Relaxed structures from a DFT study of these cases:
- a 2-atom Zn cluster on bare monoclinic HfO2(-111)
- a single Zn adatom on bare monoclinic HfO2(-111)
- a 3-atom Zn cluster on bare monoclinic HfO2(-111)
- a 4-atom Zn cluster on bare monoclinic HfO2(-111)
- a 5-atom Zn cluster on bare monoclinic HfO2(-111)
- a 6-atom Zn cluster on bare monoclinic HfO2(-111)

They can include metastable forms and reference structures, such as a clean host or a free molecule. Learned potentials proposed many of the starting structures, and made any amorphous part.

A slab (Hf36O72Zn3), relaxed in r2SCAN+rVV10 with the first 36 atoms held:
111
Lattice="11.8704 0 0 -4.9449 11.0328 0 0 0 27.3" pbc="T T F"
O 7.924 3.174 2
O 2.319 6.852 2
O -3.286 10.529 2
O 10.59 0.416 2.448
O 4.985 4.093 2.448
O -0.62 7.771 2.448
O 4.385 0.5 2.553
O -1.22 4.177 2.553
O 5.045 7.855 2.553
O 8.164 0.628 2.949
Hf 9.442 2.306 2.904
O 2.559 4.306 2.949
Hf 3.837 5.984 2.904
O -3.046 7.983 2.949
Hf -1.768 9.662 2.904
O 1.771 1.988 3.136
O 8.036 5.665 3.136
O 2.431 9.343 3.136
Hf 3.79 2.556 3.16
Hf -1.815 6.234 3.16
Hf 4.451 9.911 3.16
Hf 6.25 0.095 3.445
Hf 0.579 0.316 3.425
Hf 0.645 3.772 3.445
Hf 6.844 3.994 3.425
Hf 6.91 7.45 3.445
Hf 1.239 7.671 3.425
O 5.826 2.098 3.943
O 0.221 5.776 3.943
O 6.486 9.454 3.943
O -0.571 2.208 4.154
O 5.695 5.886 4.154
O 0.09 9.564 4.154
O 8.513 3.06 4.492
O 2.908 6.738 4.492
O -2.697 10.416 4.492
O 3.737 2.886 5.131
O -1.867 6.572 5.13
O 4.391 10.251 5.134
O 6.641 0.176 5.502
O 1.031 3.859 5.495
O 7.294 7.536 5.499
O 0.225 0.264 5.734
O 6.49 3.938 5.736
O 0.89 7.619 5.732
Hf 5.495 2.02 6.038
Hf -0.124 5.698 6.034
Hf 6.134 9.386 6.044
O 4.218 0.429 6.212
O -1.397 4.111 6.191
O 4.874 7.781 6.202
Hf -0.284 2.242 6.271
Hf 5.98 5.917 6.276
Hf 0.37 9.593 6.267
Hf 8.533 3.537 6.505
Hf 2.936 7.205 6.488
Hf -2.675 10.891 6.495
O 9.649 1.679 6.587
O 4.032 5.35 6.566
O -1.571 9.024 6.561
Hf 2.767 3.754 6.739
Hf -2.841 7.433 6.74
Hf 8.387 0.088 6.763
O 1.768 1.834 7.039
O 8.025 5.519 7.037
O 2.421 9.19 7.057
O 7.224 1.915 7.293
O 1.612 5.595 7.28
O -3.989 9.274 7.278
O 4.52 2.905 7.635
O -1.088 6.566 7.647
O 5.164 10.234 7.652
O -0.231 2.77 8.262
O 5.991 6.359 8.295
O 0.381 10.015 8.29
O 8.793 3.587 8.626
O 3.206 7.248 8.609
O -2.371 10.91 8.613
O 2.436 3.681 8.832
O -3.186 7.354 8.831
O 3.083 11.027 8.86
Hf 1.402 1.792 9.342
Hf 2.001 5.681 9.334
Hf 2.096 9.093 9.269
Hf -3.618 9.353 9.33
Hf 7.615 2.001 9.379
Hf 7.672 5.448 9.351
O 0.222 0.115 9.578
Hf 4.461 3.209 9.608
Hf -1.145 6.906 9.618
O 5.65 1.436 9.726
O 6.478 3.767 9.699
O 0.879 7.483 9.656
Hf 5.13 10.587 9.677
O 0.098 5.171 9.845
O 6.346 8.818 9.819
Hf -0.571 10.826 9.83
Hf -1.184 3.486 9.851
Hf 5.079 7.132 9.89
O 9.559 1.642 10.114
O 3.864 5.286 10.225
O -1.74 8.957 10.227
O 3.26 1.672 10.325
O -2.333 5.367 10.321
O 3.891 9 10.321
O 0.334 2.616 10.761
O 6.602 6.279 10.782
O 1.013 9.987 10.794
Zn 7.124 0.074 12.023
Zn 4.796 10.865 12.585
Zn 3.127 8.991 13.361

A slab (Hf36O72Zn3), relaxed in PBEsol with the first 36 atoms held:
111
Lattice="11.8704 0 0 -4.9449 11.0328 0 0 0 27.3" pbc="T T F"
O 7.924 3.174 2
O 2.319 6.852 2
O -3.286 10.529 2
O 10.59 0.416 2.448
O 4.985 4.093 2.448
O -0.62 7.771 2.448
O 4.385 0.5 2.553
O -1.22 4.177 2.553
O 5.045 7.855 2.553
O 8.164 0.628 2.949
Hf 9.442 2.306 2.904
O 2.559 4.306 2.949
Hf 3.837 5.984 2.904
O -3.046 7.983 2.949
Hf -1.768 9.662 2.904
O 1.771 1.988 3.136
O 8.036 5.665 3.136
O 2.431 9.343 3.136
Hf 3.79 2.556 3.16
Hf -1.815 6.234 3.16
Hf 4.451 9.911 3.16
Hf 6.25 0.095 3.445
Hf 0.579 0.316 3.425
Hf 0.645 3.772 3.445
Hf 6.844 3.994 3.425
Hf 6.91 7.45 3.445
Hf 1.239 7.671 3.425
O 5.826 2.098 3.943
O 0.221 5.776 3.943
O 6.486 9.454 3.943
O -0.571 2.208 4.154
O 5.695 5.886 4.154
O 0.09 9.564 4.154
O 8.513 3.06 4.492
O 2.908 6.738 4.492
O -2.697 10.416 4.492
O 3.727 2.891 5.133
O -1.87 6.564 5.127
O 4.397 10.245 5.13
O 6.633 0.186 5.497
O 1.034 3.85 5.504
O 7.295 7.536 5.495
O 0.23 0.262 5.724
O 6.493 3.943 5.734
O 0.883 7.618 5.73
Hf 5.474 2.027 6.027
Hf -0.108 5.693 6.03
Hf 6.14 9.371 6.026
O 4.209 0.423 6.189
O -1.386 4.098 6.205
O 4.868 7.786 6.2
Hf -0.288 2.24 6.268
Hf 5.977 5.931 6.294
Hf 0.38 9.598 6.273
Hf 8.532 3.53 6.488
Hf 2.918 7.208 6.502
Hf -2.672 10.879 6.483
O 9.639 1.671 6.563
O 4.043 5.357 6.57
O -1.566 9.024 6.582
Hf 8.369 0.08 6.74
Hf -2.839 7.431 6.736
Hf 2.775 3.778 6.772
O 8.028 5.507 7.05
O 2.417 9.197 7.035
O 1.75 1.825 7.056
O 7.222 1.925 7.275
O 1.628 5.607 7.272
O -3.991 9.27 7.274
O 4.499 2.865 7.639
O -1.115 6.543 7.619
O 5.187 10.252 7.636
O -0.283 2.662 8.305
O 6.051 6.453 8.289
O 0.412 10.098 8.278
O 8.845 3.569 8.613
O 3.227 7.296 8.637
O -2.401 10.924 8.605
O 8.038 0.01 8.821
O 2.37 3.648 8.84
O -3.175 7.354 8.831
Hf 1.456 1.723 9.257
Hf 7.616 1.997 9.327
Hf 7.667 5.447 9.301
Hf 2.07 9.128 9.339
Hf -3.604 9.353 9.324
Hf 2.03 5.708 9.396
O 0.829 7.476 9.499
Hf 4.475 3.178 9.629
O 6.517 3.769 9.63
Hf -1.15 6.894 9.58
Hf 5.134 10.604 9.6
O 0.23 0.123 9.675
Hf -1.214 3.482 9.842
O 0.063 5.137 9.787
O 4.091 5.201 9.788
O 5.721 1.443 9.856
Hf 5.007 7.219 9.878
O 6.368 8.832 9.855
Hf -0.517 10.799 9.879
O 9.492 1.62 10.228
O -1.742 8.956 10.206
O 3.245 1.623 10.316
O -2.351 5.341 10.305
O 3.948 9.106 10.292
O 0.403 2.655 10.83
O 6.595 6.248 10.818
O 0.98 9.913 10.779
Zn 1.714 3.834 11.697
Zn 3.205 5.831 11.972
Zn 5.516 5.154 12.156

A slab (Hf36O72Zn3), relaxed in rev-vdW-DF2 with the first 36 atoms held:
111
Lattice="11.8704 0 0 -4.9449 11.0328 0 0 0 27.3" pbc="T T F"
O 7.924 3.174 2
O 2.319 6.852 2
O -3.286 10.529 2
O 10.59 0.416 2.448
O 4.985 4.093 2.448
O -0.62 7.771 2.448
O 4.385 0.5 2.553
O -1.22 4.177 2.553
O 5.045 7.855 2.553
O 8.164 0.628 2.949
Hf 9.442 2.306 2.904
O 2.559 4.306 2.949
Hf 3.837 5.984 2.904
O -3.046 7.983 2.949
Hf -1.768 9.662 2.904
O 1.771 1.988 3.136
O 8.036 5.665 3.136
O 2.431 9.343 3.136
Hf 3.79 2.556 3.16
Hf -1.815 6.234 3.16
Hf 4.451 9.911 3.16
Hf 6.25 0.095 3.445
Hf 0.579 0.316 3.425
Hf 0.645 3.772 3.445
Hf 6.844 3.994 3.425
Hf 6.91 7.45 3.445
Hf 1.239 7.671 3.425
O 5.826 2.098 3.943
O 0.221 5.776 3.943
O 6.486 9.454 3.943
O -0.571 2.208 4.154
O 5.695 5.886 4.154
O 0.09 9.564 4.154
O 8.513 3.06 4.492
O 2.908 6.738 4.492
O -2.697 10.416 4.492
O 3.725 2.896 5.148
O -1.874 6.568 5.142
O 4.394 10.248 5.144
O 6.64 0.185 5.51
O 1.038 3.855 5.517
O 7.299 7.538 5.509
O 0.228 0.261 5.745
O 6.489 3.941 5.754
O 0.882 7.616 5.752
Hf 5.478 2.027 6.045
Hf 6.141 9.374 6.047
Hf -0.111 5.698 6.053
O 4.208 0.423 6.205
O -1.389 4.099 6.223
O 4.865 7.785 6.219
Hf -0.289 2.24 6.293
Hf 5.979 5.93 6.316
Hf 0.379 9.599 6.299
Hf 8.53 3.529 6.513
Hf 2.917 7.202 6.526
Hf -2.675 10.877 6.507
O 9.638 1.667 6.583
O 4.042 5.349 6.603
O -1.566 9.02 6.606
Hf 8.369 0.072 6.768
Hf 2.767 3.768 6.795
Hf -2.842 7.423 6.765
O 1.752 1.826 7.085
O 8.025 5.507 7.077
O 2.418 9.19 7.067
O 7.215 1.918 7.312
O 1.617 5.601 7.321
O -3.997 9.268 7.313
O 4.503 2.854 7.677
O -1.113 6.536 7.663
O 5.192 10.244 7.678
O -0.287 2.659 8.342
O 6.038 6.45 8.328
O 0.402 10.09 8.324
O 8.847 3.566 8.648
O -2.392 10.924 8.644
O 3.229 7.28 8.681
O 8.038 0.004 8.864
O 2.38 3.65 8.886
O -3.176 7.351 8.876
Hf 1.448 1.733 9.325
Hf 7.614 1.993 9.377
Hf 7.658 5.455 9.375
Hf 2.07 9.128 9.395
Hf -3.603 9.352 9.377
Hf 2.025 5.696 9.453
Hf -1.155 6.887 9.64
O 0.83 7.474 9.565
O 0.229 0.121 9.733
Hf 4.475 3.179 9.666
O 6.507 3.771 9.671
Hf 5.133 10.6 9.658
O 0.06 5.13 9.831
O 5.72 1.441 9.92
Hf -1.216 3.472 9.902
O 4.066 5.195 9.937
Hf 5.02 7.204 9.938
O 6.368 8.826 9.906
Hf -0.524 10.797 9.943
O 9.481 1.612 10.302
O -1.746 8.955 10.283
O 3.244 1.63 10.39
O -2.359 5.337 10.388
O 3.943 9.098 10.365
O 0.984 9.911 10.848
O 0.394 2.647 10.883
O 6.58 6.244 10.881
Zn 1.686 3.851 11.925
Zn 3.123 6.043 12.147
Zn 5.476 5.136 12.44

A slab (Hf36O72Zn3), relaxed in PBEsol with the first 36 atoms held:
111
Lattice="11.8704 0 0 -4.9449 11.0328 0 0 0 27.3" pbc="T T F"
O 7.924 3.174 2
O 2.319 6.852 2
O -3.286 10.529 2
O 10.59 0.416 2.448
O 4.985 4.093 2.448
O -0.62 7.771 2.448
O 4.385 0.5 2.553
O -1.22 4.177 2.553
O 5.045 7.855 2.553
O 8.164 0.628 2.949
Hf 9.442 2.306 2.904
O 2.559 4.306 2.949
Hf 3.837 5.984 2.904
O -3.046 7.983 2.949
Hf -1.768 9.662 2.904
O 1.771 1.988 3.136
O 8.036 5.665 3.136
O 2.431 9.343 3.136
Hf 3.79 2.556 3.16
Hf -1.815 6.234 3.16
Hf 4.451 9.911 3.16
Hf 6.25 0.095 3.445
Hf 0.579 0.316 3.425
Hf 0.645 3.772 3.445
Hf 6.844 3.994 3.425
Hf 6.91 7.45 3.445
Hf 1.239 7.671 3.425
O 5.826 2.098 3.943
O 0.221 5.776 3.943
O 6.486 9.454 3.943
O -0.571 2.208 4.154
O 5.695 5.886 4.154
O 0.09 9.564 4.154
O 8.513 3.06 4.492
O 2.908 6.738 4.492
O -2.697 10.416 4.492
O 3.736 2.883 5.129
O -1.87 6.569 5.13
O 4.39 10.249 5.135
O 6.639 0.173 5.501
O 1.028 3.859 5.492
O 7.29 7.538 5.498
O 0.226 0.261 5.73
O 6.492 3.936 5.731
O 0.891 7.618 5.729
Hf 5.494 2.015 6.032
Hf -0.129 5.693 6.027
Hf 6.129 9.383 6.039
O 4.217 0.425 6.218
O -1.4 4.108 6.193
O 4.87 7.779 6.202
Hf -0.28 2.242 6.267
Hf 5.982 5.918 6.269
Hf 0.372 9.595 6.268
Hf 8.527 3.531 6.506
Hf 2.929 7.203 6.487
Hf -2.68 10.886 6.494
O 9.652 1.679 6.586
O 4.032 5.352 6.564
O -1.573 9.025 6.559
Hf 2.767 3.755 6.739
Hf -2.842 7.434 6.744
Hf 8.389 0.089 6.769
O 1.764 1.832 7.037
O 8.02 5.518 7.035
O 2.414 9.19 7.064
O 7.226 1.911 7.288
O 1.61 5.589 7.273
O -3.991 9.271 7.278
O 4.518 2.91 7.623
O -1.089 6.569 7.641
O 5.167 10.235 7.654
O -0.226 2.772 8.257
O 5.997 6.371 8.285
O 0.375 10.005 8.295
O 8.789 3.591 8.628
O 3.195 7.244 8.603
O -2.382 10.913 8.616
O 2.435 3.678 8.829
O -3.188 7.351 8.831
O 3.086 11.024 8.859
Hf 1.396 1.786 9.338
Hf 7.668 5.444 9.344
Hf 2.002 5.68 9.326
Hf 2.095 9.088 9.278
Hf -3.62 9.354 9.328
Hf 7.621 2.003 9.384
O 0.217 0.11 9.601
Hf 4.456 3.203 9.594
Hf -1.148 6.904 9.61
O 5.638 1.431 9.692
O 6.473 3.761 9.698
O 0.879 7.481 9.668
Hf 5.117 10.578 9.68
Hf -1.181 3.488 9.841
O 0.097 5.176 9.847
O 6.348 8.821 9.847
Hf -0.576 10.822 9.826
Hf 5.076 7.127 9.876
O 9.582 1.649 10.098
O 3.861 5.285 10.215
O -1.745 8.955 10.223
O 3.258 1.672 10.319
O -2.333 5.37 10.312
O 3.898 8.975 10.299
O 0.333 2.617 10.757
O 6.593 6.268 10.775
O 1.012 9.998 10.813
Zn 7.099 0.296 11.822
Zn 4.734 10.989 12.614
Zn 7.91 0.513 14.387

A slab (Hf36O72Zn3), relaxed in rev-vdW-DF2 with the first 36 atoms held:
111
Lattice="11.8704 0 0 -4.9449 11.0328 0 0 0 27.3" pbc="T T F"
O 7.924 3.174 2
O 2.319 6.852 2
O -3.286 10.529 2
O 10.59 0.416 2.448
O 4.985 4.093 2.448
O -0.62 7.771 2.448
O 4.385 0.5 2.553
O -1.22 4.177 2.553
O 5.045 7.855 2.553
O 8.164 0.628 2.949
Hf 9.442 2.306 2.904
O 2.559 4.306 2.949
Hf 3.837 5.984 2.904
O -3.046 7.983 2.949
Hf -1.768 9.662 2.904
O 1.771 1.988 3.136
O 8.036 5.665 3.136
O 2.431 9.343 3.136
Hf 3.79 2.556 3.16
Hf -1.815 6.234 3.16
Hf 4.451 9.911 3.16
Hf 6.25 0.095 3.445
Hf 0.579 0.316 3.425
Hf 0.645 3.772 3.445
Hf 6.844 3.994 3.425
Hf 6.91 7.45 3.445
Hf 1.239 7.671 3.425
O 5.826 2.098 3.943
O 0.221 5.776 3.943
O 6.486 9.454 3.943
O -0.571 2.208 4.154
O 5.695 5.886 4.154
O 0.09 9.564 4.154
O 8.513 3.06 4.492
O 2.908 6.738 4.492
O -2.697 10.416 4.492
O 3.731 2.884 5.143
O -1.873 6.568 5.146
O 4.386 10.25 5.15
O 6.642 0.174 5.514
O 1.032 3.861 5.506
O 7.296 7.537 5.512
O 0.889 7.616 5.75
O 0.224 0.259 5.751
O 6.488 3.935 5.75
Hf -0.127 5.696 6.049
Hf 5.493 2.018 6.053
Hf 6.132 9.384 6.058
O 4.215 0.425 6.242
O -1.4 4.106 6.219
O 4.87 7.779 6.228
Hf -0.28 2.243 6.294
Hf 5.981 5.918 6.295
Hf 0.373 9.594 6.294
Hf 8.525 3.525 6.528
Hf 2.926 7.199 6.511
Hf -2.682 10.881 6.517
O 9.649 1.671 6.605
O 4.028 5.349 6.582
O -1.576 9.018 6.577
Hf 8.383 0.08 6.794
Hf 2.765 3.747 6.767
Hf -2.843 7.423 6.773
O 1.763 1.83 7.066
O 8.02 5.512 7.068
O 2.416 9.188 7.095
O 7.219 1.906 7.323
O 1.603 5.584 7.315
O -3.998 9.264 7.316
O 4.524 2.913 7.662
O -1.081 6.564 7.686
O 5.171 10.228 7.691
O -0.237 2.752 8.307
O 5.982 6.348 8.335
O 0.358 9.976 8.337
O 3.198 7.242 8.644
O 8.792 3.579 8.667
O -2.38 10.908 8.653
O 2.434 3.668 8.876
O -3.189 7.339 8.876
O 3.082 11.017 8.905
Hf 2.085 9.091 9.345
Hf 1.398 1.78 9.398
Hf 7.612 1.995 9.436
Hf 7.664 5.439 9.407
Hf 1.997 5.673 9.382
Hf -3.621 9.344 9.379
O 0.215 0.104 9.663
O 5.629 1.42 9.705
Hf 4.453 3.193 9.651
Hf -1.151 6.892 9.672
O 0.876 7.472 9.743
Hf 5.118 10.568 9.717
O 6.472 3.754 9.774
Hf -1.192 3.469 9.908
O 0.092 5.155 9.892
Hf 5.063 7.117 9.94
O 6.344 8.807 9.888
Hf -0.574 10.809 9.89
O 9.567 1.623 10.18
O 3.85 5.282 10.295
O -1.756 8.943 10.298
O 3.256 1.663 10.403
O -2.343 5.353 10.392
O 3.893 8.979 10.385
O 0.337 2.607 10.832
O 6.593 6.267 10.848
O 1.015 10.001 10.869
Zn 7.104 0.39 12.009
Zn 4.881 10.849 12.776
Zn 2.916 11.024 14.719

A slab (Hf36O72Zn4), relaxed in r2SCAN+rVV10 with the first 36 atoms held:
112
Lattice="11.8704 0 0 -4.9449 11.0328 0 0 0 27.3" pbc="T T F"
O 7.924 3.174 2
O 2.319 6.852 2
O -3.286 10.529 2
O 10.59 0.416 2.448
O 4.985 4.093 2.448
O -0.62 7.771 2.448
O 4.385 0.5 2.553
O -1.22 4.177 2.553
O 5.045 7.855 2.553
O 8.164 0.628 2.949
Hf 9.442 2.306 2.904
O 2.559 4.306 2.949
Hf 3.837 5.984 2.904
O -3.046 7.983 2.949
Hf -1.768 9.662 2.904
O 1.771 1.988 3.136
O 8.036 5.665 3.136
O 2.431 9.343 3.136
Hf 3.79 2.556 3.16
Hf -1.815 6.234 3.16
Hf 4.451 9.911 3.16
Hf 6.25 0.095 3.445
Hf 0.579 0.316 3.425
Hf 0.645 3.772 3.445
Hf 6.844 3.994 3.425
Hf 6.91 7.45 3.445
Hf 1.239 7.671 3.425
O 5.826 2.098 3.943
O 0.221 5.776 3.943
O 6.486 9.454 3.943
O -0.571 2.208 4.154
O 5.695 5.886 4.154
O 0.09 9.564 4.154
O 8.513 3.06 4.492
O 2.908 6.738 4.492
O -2.697 10.416 4.492
O 3.736 2.9 5.132
O -1.873 6.58 5.126
O 4.398 10.247 5.128
O 6.638 0.181 5.498
O 1.036 3.857 5.497
O 7.297 7.532 5.502
O 0.227 0.267 5.734
O 6.495 3.944 5.728
O 0.885 7.623 5.739
Hf 5.481 2.026 6.03
Hf -0.113 5.703 6.03
Hf 6.154 9.378 6.036
O 4.21 0.434 6.191
O -1.389 4.101 6.177
O 4.878 7.78 6.212
Hf -0.28 2.244 6.277
Hf 5.973 5.92 6.273
Hf 0.371 9.61 6.298
Hf 8.546 3.53 6.482
Hf 2.924 7.199 6.497
Hf -2.677 10.895 6.502
O 9.646 1.671 6.582
O 4.038 5.351 6.568
O -1.562 9.034 6.588
Hf 8.373 0.08 6.731
Hf -2.837 7.452 6.747
Hf 2.761 3.766 6.753
O 1.765 1.845 7.045
O 8.021 5.507 7.05
O 2.431 9.184 7.048
O 7.222 1.923 7.276
O 1.618 5.603 7.281
O -3.98 9.291 7.279
O 4.529 2.899 7.64
O -1.132 6.517 7.614
O 5.161 10.231 7.627
O -0.246 2.748 8.283
O 6.005 6.362 8.305
O 0.455 10.163 8.287
O 8.83 3.577 8.603
O 3.254 7.246 8.633
O -2.367 10.967 8.645
O 8.045 0.006 8.828
O 2.432 3.704 8.841
O -3.22 7.34 8.834
Hf 1.42 1.792 9.347
Hf 7.619 2.002 9.327
Hf 7.725 5.411 9.26
Hf 2.081 9.13 9.28
Hf 2.037 5.684 9.401
O 0.865 7.484 9.434
Hf -3.574 9.387 9.379
O 0.19 0.129 9.527
Hf 4.495 3.25 9.604
Hf -1.134 6.871 9.574
Hf 5.128 10.584 9.589
O 6.52 3.801 9.667
Hf 5.053 7.161 9.847
O 6.343 8.819 9.79
O 5.731 1.473 9.876
Hf -1.174 3.465 9.883
O 0.105 5.148 9.851
O -1.53 8.884 9.856
Hf -0.58 10.902 9.889
O 9.479 1.61 10.215
O 3.994 5.258 10.161
O 3.295 1.747 10.294
O -2.363 5.327 10.322
O 3.928 9.038 10.307
O 0.328 2.583 10.784
O 6.683 6.343 10.836
O 1 9.908 10.812
Zn 7.906 7.551 11.739
Zn 1.506 6.784 12.136
Zn -2.349 9.479 12.05
Zn -0.008 8.859 12.194

A slab (Hf36O72Zn4), relaxed in r2SCAN+rVV10 with the first 36 atoms held:
112
Lattice="11.8704 0 0 -4.9449 11.0328 0 0 0 27.3" pbc="T T F"
O 7.924 3.174 2
O 2.319 6.852 2
O -3.286 10.529 2
O 10.59 0.416 2.448
O 4.985 4.093 2.448
O -0.62 7.771 2.448
O 4.385 0.5 2.553
O -1.22 4.177 2.553
O 5.045 7.855 2.553
O 8.164 0.628 2.949
Hf 9.442 2.306 2.904
O 2.559 4.306 2.949
Hf 3.837 5.984 2.904
O -3.046 7.983 2.949
Hf -1.768 9.662 2.904
O 1.771 1.988 3.136
O 8.036 5.665 3.136
O 2.431 9.343 3.136
Hf 3.79 2.556 3.16
Hf -1.815 6.234 3.16
Hf 4.451 9.911 3.16
Hf 6.25 0.095 3.445
Hf 0.579 0.316 3.425
Hf 0.645 3.772 3.445
Hf 6.844 3.994 3.425
Hf 6.91 7.45 3.445
Hf 1.239 7.671 3.425
O 5.826 2.098 3.943
O 0.221 5.776 3.943
O 6.486 9.454 3.943
O -0.571 2.208 4.154
O 5.695 5.886 4.154
O 0.09 9.564 4.154
O 8.513 3.06 4.492
O 2.908 6.738 4.492
O -2.697 10.416 4.492
O 3.741 2.893 5.129
O -1.87 6.58 5.132
O 4.392 10.251 5.132
O 6.643 0.179 5.5
O 1.034 3.864 5.495
O 7.298 7.527 5.504
O 0.222 0.268 5.73
O 6.495 3.941 5.729
O 0.887 7.625 5.738
Hf 5.49 2.018 6.031
Hf -0.124 5.705 6.028
Hf 6.145 9.385 6.05
O 4.212 0.435 6.196
O -1.396 4.106 6.172
O 4.879 7.777 6.208
Hf -0.286 2.243 6.275
Hf 5.975 5.918 6.269
Hf 0.376 9.611 6.295
Hf 8.543 3.53 6.482
Hf 2.93 7.215 6.492
Hf -2.68 10.889 6.492
O 9.648 1.675 6.594
O 4.032 5.352 6.561
O -1.556 9.032 6.579
Hf 2.768 3.763 6.731
Hf 8.385 0.068 6.76
Hf -2.833 7.454 6.755
O 1.763 1.844 7.029
O 8.022 5.511 7.05
O 2.421 9.187 7.064
O 7.223 1.918 7.283
O 1.612 5.606 7.28
O -3.97 9.284 7.26
O 4.535 2.904 7.639
O -1.101 6.536 7.643
O 5.143 10.216 7.641
O -0.234 2.79 8.272
O 5.978 6.326 8.307
O 0.448 10.143 8.294
O 8.818 3.59 8.602
O 3.236 7.244 8.611
O -2.355 10.971 8.623
O 2.438 3.697 8.816
O -3.225 7.334 8.835
O 8.036 0.003 8.871
Hf 1.425 1.774 9.297
Hf 7.606 2.013 9.329
Hf 7.721 5.416 9.261
Hf 2.008 5.675 9.333
Hf 2.06 9.133 9.324
O 0.171 0.133 9.359
Hf -3.577 9.384 9.365
Hf 4.478 3.261 9.603
Hf -1.125 6.867 9.616
O 0.903 7.455 9.621
O 6.501 3.812 9.683
O 6.334 8.807 9.745
Hf 5.111 10.582 9.668
O 5.706 1.483 9.85
Hf 5.045 7.17 9.84
O -1.53 8.885 9.849
Hf -1.181 3.447 9.881
O 0.122 5.124 9.888
Hf -0.598 10.91 9.866
O 9.462 1.65 10.202
O 3.884 5.301 10.233
O 3.285 1.759 10.28
O -2.357 5.324 10.322
O 3.902 8.997 10.324
O 0.313 2.495 10.776
O 6.664 6.344 10.831
O 0.958 9.924 10.839
Zn 7.883 7.555 11.745
Zn -2.574 9.588 12.02
Zn 11.811 0.01 12.062
Zn -0.21 9.084 12.27

A slab (Hf36O72Zn4), relaxed in r2SCAN+rVV10 with the first 36 atoms held:
112
Lattice="11.8704 0 0 -4.9449 11.0328 0 0 0 27.3" pbc="T T F"
O 7.924 3.174 2
O 2.319 6.852 2
O -3.286 10.529 2
O 10.59 0.416 2.448
O 4.985 4.093 2.448
O -0.62 7.771 2.448
O 4.385 0.5 2.553
O -1.22 4.177 2.553
O 5.045 7.855 2.553
O 8.164 0.628 2.949
Hf 9.442 2.306 2.904
O 2.559 4.306 2.949
Hf 3.837 5.984 2.904
O -3.046 7.983 2.949
Hf -1.768 9.662 2.904
O 1.771 1.988 3.136
O 8.036 5.665 3.136
O 2.431 9.343 3.136
Hf 3.79 2.556 3.16
Hf -1.815 6.234 3.16
Hf 4.451 9.911 3.16
Hf 6.25 0.095 3.445
Hf 0.579 0.316 3.425
Hf 0.645 3.772 3.445
Hf 6.844 3.994 3.425
Hf 6.91 7.45 3.445
Hf 1.239 7.671 3.425
O 5.826 2.098 3.943
O 0.221 5.776 3.943
O 6.486 9.454 3.943
O -0.571 2.208 4.154
O 5.695 5.886 4.154
O 0.09 9.564 4.154
O 8.513 3.06 4.492
O 2.908 6.738 4.492
O -2.697 10.416 4.492
O 3.741 2.894 5.129
O -1.87 6.58 5.132
O 4.392 10.252 5.131
O 6.643 0.18 5.5
O 1.034 3.864 5.495
O 7.299 7.526 5.504
O 0.222 0.268 5.73
O 6.495 3.942 5.729
O 0.886 7.625 5.738
Hf 5.49 2.018 6.031
Hf -0.123 5.706 6.029
Hf 6.145 9.385 6.05
O 4.211 0.435 6.194
O -1.396 4.106 6.17
O 4.879 7.777 6.205
Hf -0.287 2.244 6.274
Hf 5.976 5.919 6.27
Hf 0.376 9.612 6.296
Hf 8.543 3.532 6.483
Hf 2.929 7.216 6.492
Hf -2.68 10.888 6.491
O 9.649 1.675 6.597
O 4.032 5.353 6.56
O -1.555 9.032 6.578
Hf 2.769 3.765 6.73
Hf 8.384 0.068 6.76
Hf -2.833 7.454 6.756
O 1.763 1.845 7.028
O 8.022 5.511 7.051
O 2.421 9.188 7.064
O 7.223 1.919 7.284
O 1.612 5.606 7.28
O -3.969 9.283 7.257
O 4.536 2.905 7.638
O -1.101 6.534 7.645
O 5.139 10.213 7.639
O -0.23 2.798 8.273
O 5.978 6.327 8.307
O 0.449 10.146 8.294
O 8.822 3.591 8.602
O 3.237 7.244 8.611
O -2.353 10.975 8.62
O 2.438 3.697 8.815
O -3.227 7.336 8.836
O 8.037 0.004 8.871
O 0.169 0.136 9.333
Hf 1.431 1.771 9.284
Hf 7.606 2.015 9.329
Hf 7.722 5.419 9.264
Hf 2.009 5.674 9.334
Hf 2.058 9.135 9.326
Hf -3.579 9.387 9.365
Hf 4.479 3.262 9.603
Hf -1.124 6.868 9.617
O 0.903 7.453 9.617
O 6.502 3.815 9.681
O 6.332 8.81 9.745
Hf 5.11 10.58 9.666
Hf 5.044 7.172 9.84
O -1.528 8.884 9.842
O 5.707 1.485 9.852
Hf -1.183 3.447 9.88
O 0.127 5.119 9.9
Hf -0.599 10.911 9.868
O 9.46 1.655 10.201
O 3.885 5.302 10.232
O 3.285 1.762 10.277
O -2.354 5.323 10.322
O 3.901 8.998 10.326
O 0.304 2.463 10.781
O 6.665 6.352 10.832
O 0.954 9.922 10.838
Zn 7.868 7.591 11.739
Zn -0.054 0.189 11.996
Zn -2.593 9.632 12.013
Zn -0.233 9.085 12.268
